Relaxed point defects in Dy3Se4 (I-43d)

Each is one defect in a periodic cell, named by the atoms that it adds and removes. Nearby atoms may have rearranged, and its site needn't be the most stable one. Unless it was free, the lattice is the bulk crystal's, which may come from another functional.

One Dy vacancy (Dy23Se32), relaxed in r2SCAN:
55
Lattice="-8.6547 -8.6547 0 -8.6547 0 8.6547 17.3094 17.3094 -17.3094" pbc="T T T"
Se 9.17 9.251 -16.756
Se 14.601 15.741 -15.761
Dy 8.79 10.776 -14.248
Dy 6.443 7.583 -12.96
Dy 10.849 13.982 -13
Se 4.961 4.969 -12.36
Se 12.347 16.729 -12.417
Se 10.221 11.41 -11.394
Se 7.045 10.212 -11.324
Dy 7.573 12.982 -10.818
Se 7.053 7.072 -10.211
Se 10.221 14.554 -10.243
Dy 4.304 6.506 -9.567
Se 3.633 9.281 -9.313
Se 4.925 12.406 -9.246
Dy 2.194 3.328 -8.637
Dy 6.356 9.552 -8.613
Se 0.545 0.616 -8.06
Se -0.554 3.822 -8.048
Dy 0.136 6.533 -7.388
Se 2.858 5.833 -7.117
Se 5.975 7.044 -7.088
Dy 5.394 12.969 -6.497
Se -2.679 1.611 -5.894
Se 2.858 11.477 -5.865
Dy 0.048 2.186 -5.419
Se -0.562 4.935 -4.908
Se 0.516 8.058 -4.88
Dy -2.299 -0.897 -4.37
Dy 2.187 5.579 -4.342
Se 3.633 8.028 -3.669
Dy -4.351 2.149 -3.415
Se -1.601 1.583 -2.771
Se 1.53 2.785 -2.806
Dy -1.082 4.327 -2.164
Dy 1.097 8.661 -2.177
Se -1.61 -1.557 -1.658
Se -7.124 -2.785 -1.522
Dy -4.358 -2.146 -1.164
Se -4.963 0.58 -0.565
Se -3.694 3.685 -0.622
Dy -6.467 -5.579 0.015
Dy -2.212 1.072 -0.022
Se -9.217 -4.935 0.58
Dy -8.607 -2.186 1.092
Se -5.856 -2.729 1.584
Dy -5.409 0 2.164
Dy -3.261 4.34 2.17
Se -5.856 2.729 2.744
Se -11.363 -7.086 2.779
Se -9.209 -3.822 3.721
Se -8.11 -0.616 3.733
Se -12.384 -3.752 4.919
Dy -13.013 -6.509 5.491
Dy -7.557 -0.006 6.504

One Se vacancy (Dy24Se31), relaxed in r2SCAN:
55
Lattice="-8.6547 -8.6547 0 -8.6547 0 8.6547 17.3094 17.3094 -17.3094" pbc="T T T"
Se 14.607 15.718 -15.752
Se 11.429 11.429 -14.535
Dy 8.671 10.917 -13.912
Dy 6.62 7.463 -13.001
Dy 10.82 14.203 -13.001
Se 4.891 4.891 -12.418
Se 3.871 8.054 -12.405
Se 7.082 10.217 -11.382
Se 10.196 11.434 -11.358
Dy 7.58 12.982 -10.765
Se 7.099 7.099 -10.211
Se 10.213 14.607 -10.247
Dy 4.309 6.62 -9.846
Se 5.014 12.383 -9.257
Se 3.477 9.309 -9.175
Dy 6.417 9.531 -8.662
Dy 2.179 3.245 -8.607
Se 0.627 0.627 -8.028
Se -0.513 3.873 -7.971
Dy 0.09 6.695 -7.717
Se 2.793 5.953 -7.109
Se 5.928 7.082 -7.092
Dy 5.548 12.963 -6.489
Dy 3.398 8.671 -6.392
Se -2.703 1.541 -5.876
Se 2.819 2.819 -5.835
Dy 0.048 2.179 -5.409
Se 0.654 8.135 -5.178
Se -0.601 4.905 -4.783
Dy 2.16 5.504 -4.352
Dy -2.11 -1.075 -4.328
Se -3.743 -3.743 -3.743
Se -4.926 -0.603 -3.64
Dy -4.347 2.166 -3.107
Se -1.592 1.558 -2.703
Se 1.546 2.793 -2.702
Dy 0.876 8.647 -2.237
Dy -1.192 4.309 -2.035
Se -1.594 -1.594 -1.594
Se 1.563 5.928 -1.573
Dy -4.328 -2.11 -1.075
Se -3.75 3.871 -0.601
Se -4.782 0.684 -0.513
Dy -6.392 -5.257 0.017
Dy -1.96 0.938 0.09
Se -9.175 -5.178 0.654
Dy -8.662 -2.237 0.876
Se -5.876 -2.703 1.541
Dy -5.409 0.048 2.179
Dy -3.151 4.303 2.16
Se -11.357 -7.109 2.793
Se -9.257 -3.64 3.728
Se -7.971 -0.513 3.873
Dy -13.006 -6.495 5.504
Dy -7.717 0.09 6.695
